Relaxed structures: Pnma Ca2Si(001) on Pca21 HfO2(110)

1 cell of Ca2Si(001) on 1 of HfO2(110), with [010] along [001]; the film is strained by +4.7% and −4.6% in the plane and −0.2% along its normal. The learned potential PET-MAD placed the film on the substrate, for up to three pairs of terminations. DFT then relaxed up to 6 Å on each side of the interface, with the rest of the substrate held and the rest of the film rigid, and the same atoms of each slab alone.

The interface (20 Ca, 20 Hf, 40 O and 10 Si atoms), relaxed in r2SCAN+rVV10:
90
Lattice="5.0371 0 0 0 7.2403 0 0 0 53.76" pbc="T T F"
O 3.401 0.472 7.044
O 1.214 3.314 7.012
O 3.82 3.242 7.188
Hf 4.978 1.577 7.489
Hf 0.032 4.904 7.455
O 0.848 6.813 7.535
O 3.265 5.319 8.347
Hf 2.527 3.36 8.765
Hf 2.541 7.155 8.788
O 1.272 1.675 9.114
O 3.815 1.631 9.223
O 0.751 4.509 9.215
O 3.223 3.944 10.636
O 1.259 6.786 10.588
O 3.778 6.698 10.73
Hf 0.021 1.244 10.902
Hf 5.015 5.037 11.048
O 0.703 3.073 11.498
O 3.213 1.577 11.942
Hf 2.522 6.875 12.448
Hf 2.522 3.377 12.575
O 1.261 5.201 12.721
O 0.694 0.687 12.796
O 3.779 5.086 12.831
O 1.261 3.036 14.237
O 3.213 0.195 14.272
O 3.779 2.921 14.347
Hf 0.003 4.745 14.493
Hf 0.003 1.247 14.62
O 0.694 6.545 15.127
O 3.213 5.05 15.559
Hf 2.522 3.107 16.065
Hf 2.522 6.85 16.193
O 1.261 1.434 16.338
O 3.779 1.319 16.449
O 0.694 4.16 16.413
O 3.213 3.668 17.889
O 1.261 6.509 17.854
O 3.779 6.394 17.964
Hf 0.003 0.978 18.11
Hf 0.003 4.721 18.238
O 0.69 2.771 18.759
O 3.245 1.272 19.197
Hf 2.548 6.586 19.711
Hf 2.485 3.081 19.82
O 1.232 4.957 19.907
O 3.734 4.77 20.023
O 0.833 0.475 20.092
O 3.833 2.616 21.429
O 3.523 6.843 21.532
O 1.266 3.045 21.673
Hf 4.904 4.612 21.698
Hf 0.001 0.963 21.887
O 0.942 5.998 22.572
O 3.492 4.657 23.177
O 1.437 1.019 23.268
Hf 2.577 2.741 23.273
O 3.896 1.163 23.66
Hf 2.617 6.599 23.656
O 1.539 3.219 24.787
Ca 0.239 1.456 25.515
Si 2.523 6.852 26.308
Ca 2.408 3.939 26.627
Ca 5.007 6.125 27.9
Si 4.957 3.094 28.189
Ca 2.512 1.238 28.901
Ca 2.507 4.772 30.148
Si 5.014 6.654 30.892
Ca 5.013 2.423 31.056
Ca 2.497 0.062 32.465
Si 2.495 3.077 32.628
Ca 5.016 4.966 33.41
Ca 5.02 1.343 34.598
Si 2.499 6.695 35.38
Ca 2.499 3.685 35.543
Ca 5.016 6.046 36.957
Si 5.019 3.033 37.117
Ca 2.497 1.142 37.904
Ca 2.492 4.763 39.086
Si 5.014 6.654 39.87
Ca 5.013 2.423 40.034
Ca 2.497 0.062 41.443
Si 2.495 3.077 41.607
Ca 5.02 4.93 42.386
Ca 5.018 1.298 43.566
Si 2.491 6.729 44.405
Ca 2.498 3.759 44.491
Si 5.013 2.937 45.992
Ca 5.009 5.864 45.985
Ca 2.494 1.481 46.716

The strained slab of Pnma Ca2Si(001) alone (20 Ca and 10 Si atoms), relaxed in r2SCAN+rVV10:
30
Lattice="5.0371 0 0 0 7.2403 0 0 0 34.56" pbc="T T F"
Ca 0.052 0.979 6.796
Ca 2.569 3.832 7.534
Si 2.571 6.789 7.516
Ca 0.053 5.957 9.037
Si 0.051 2.983 9.11
Ca 2.571 1.179 9.955
Ca 2.575 4.779 11.15
Si 0.055 6.641 11.922
Ca 0.055 2.41 12.086
Ca 2.575 0.048 13.495
Si 2.574 3.063 13.659
Ca 0.057 4.953 14.441
Ca 0.061 1.33 15.628
Si 2.577 6.682 16.41
Ca 2.577 3.672 16.573
Ca 0.058 6.033 17.987
Si 0.06 3.019 18.147
Ca 2.575 1.129 18.934
Ca 2.571 4.75 20.116
Si 0.055 6.641 20.901
Ca 0.055 2.41 21.065
Ca 2.575 0.048 22.473
Si 2.574 3.063 22.637
Ca 0.062 4.917 23.416
Ca 0.059 1.284 24.597
Si 2.57 6.715 25.435
Ca 2.576 3.746 25.521
Si 0.054 2.924 27.023
Ca 0.05 5.851 27.015
Ca 2.572 1.467 27.746

The interface (20 Ca, 20 Hf, 40 O and 10 Si atoms), relaxed in r2SCAN+rVV10:
90
Lattice="5.0371 0 0 0 7.2403 0 0 0 53.76" pbc="T T F"
O 2.795 5.448 6.715
Hf 2.341 3.586 7.481
O 1.345 1.646 7.602
O 3.802 1.599 7.599
Hf 2.594 7.216 7.649
O 0.573 4.338 7.761
O 1.236 6.777 9.102
Hf 0.006 1.331 9.225
O 3.14 4.017 9.187
O 3.785 6.713 9.256
Hf 0.004 5.002 9.542
O 0.665 3.06 10.063
O 3.188 1.602 10.418
Hf 2.492 6.926 11.001
Hf 2.506 3.368 11.131
O 0.689 0.696 11.308
O 1.266 5.207 11.255
O 3.778 5.075 11.357
O 3.213 0.195 12.805
O 1.261 3.036 12.769
O 3.779 2.921 12.88
Hf 0.003 4.745 13.025
Hf 0.003 1.247 13.153
O 0.694 6.545 13.659
O 3.213 5.05 14.091
Hf 2.522 3.107 14.598
Hf 2.522 6.85 14.725
O 1.261 1.434 14.871
O 0.694 4.16 14.946
O 3.779 1.319 14.981
O 3.213 3.668 16.422
O 1.261 6.509 16.387
O 3.779 6.394 16.497
Hf 0.003 0.978 16.642
Hf 0.003 4.721 16.77
O 0.694 2.778 17.276
O 3.213 1.283 17.709
Hf 2.522 6.581 18.215
Hf 2.522 3.083 18.343
O 1.261 4.907 18.488
O 0.694 0.393 18.563
O 3.779 4.792 18.598
O 1.252 2.765 20.017
O 3.195 7.129 20.03
O 3.759 2.644 20.11
Hf 5.006 0.972 20.338
Hf 5.033 4.431 20.284
O 0.644 6.244 20.892
O 3.218 4.754 21.384
Hf 2.518 2.863 21.915
Hf 2.496 6.552 21.979
O 1.269 1.136 22.051
O 3.734 1.076 22.171
O 0.658 3.77 22.302
O 1.19 6.136 23.53
Hf 0.06 0.519 23.605
O 3.7 6.274 23.717
O 3.225 3.286 23.766
Hf 4.79 4.622 24.009
O 0.576 1.487 25.156
Ca 2.426 2.713 25.865
Si 0.079 4.552 26.657
Ca 0.151 0.346 27.015
Ca 2.623 5.292 28.189
Si 2.656 1.071 28.519
Ca 0.09 2.971 29.27
Ca 0.095 6.628 30.472
Si 2.621 4.739 31.217
Ca 2.621 1.73 31.381
Ca 0.104 4.091 32.789
Si 0.103 1.076 32.953
Ca 2.624 6.427 33.735
Ca 2.627 2.81 34.922
Si 0.106 4.698 35.705
Ca 0.107 0.468 35.867
Ca 2.624 5.347 37.281
Si 2.627 1.12 37.441
Ca 0.105 3.01 38.229
Ca 0.1 6.63 39.41
Si 2.621 4.739 40.195
Ca 2.621 1.73 40.359
Ca 0.104 4.091 41.768
Si 0.103 1.076 41.931
Ca 2.628 6.463 42.711
Ca 2.625 2.855 43.891
Si 0.099 4.665 44.729
Ca 0.106 0.394 44.815
Si 2.621 1.216 46.317
Ca 2.617 5.529 46.309
Ca 0.102 2.672 47.04
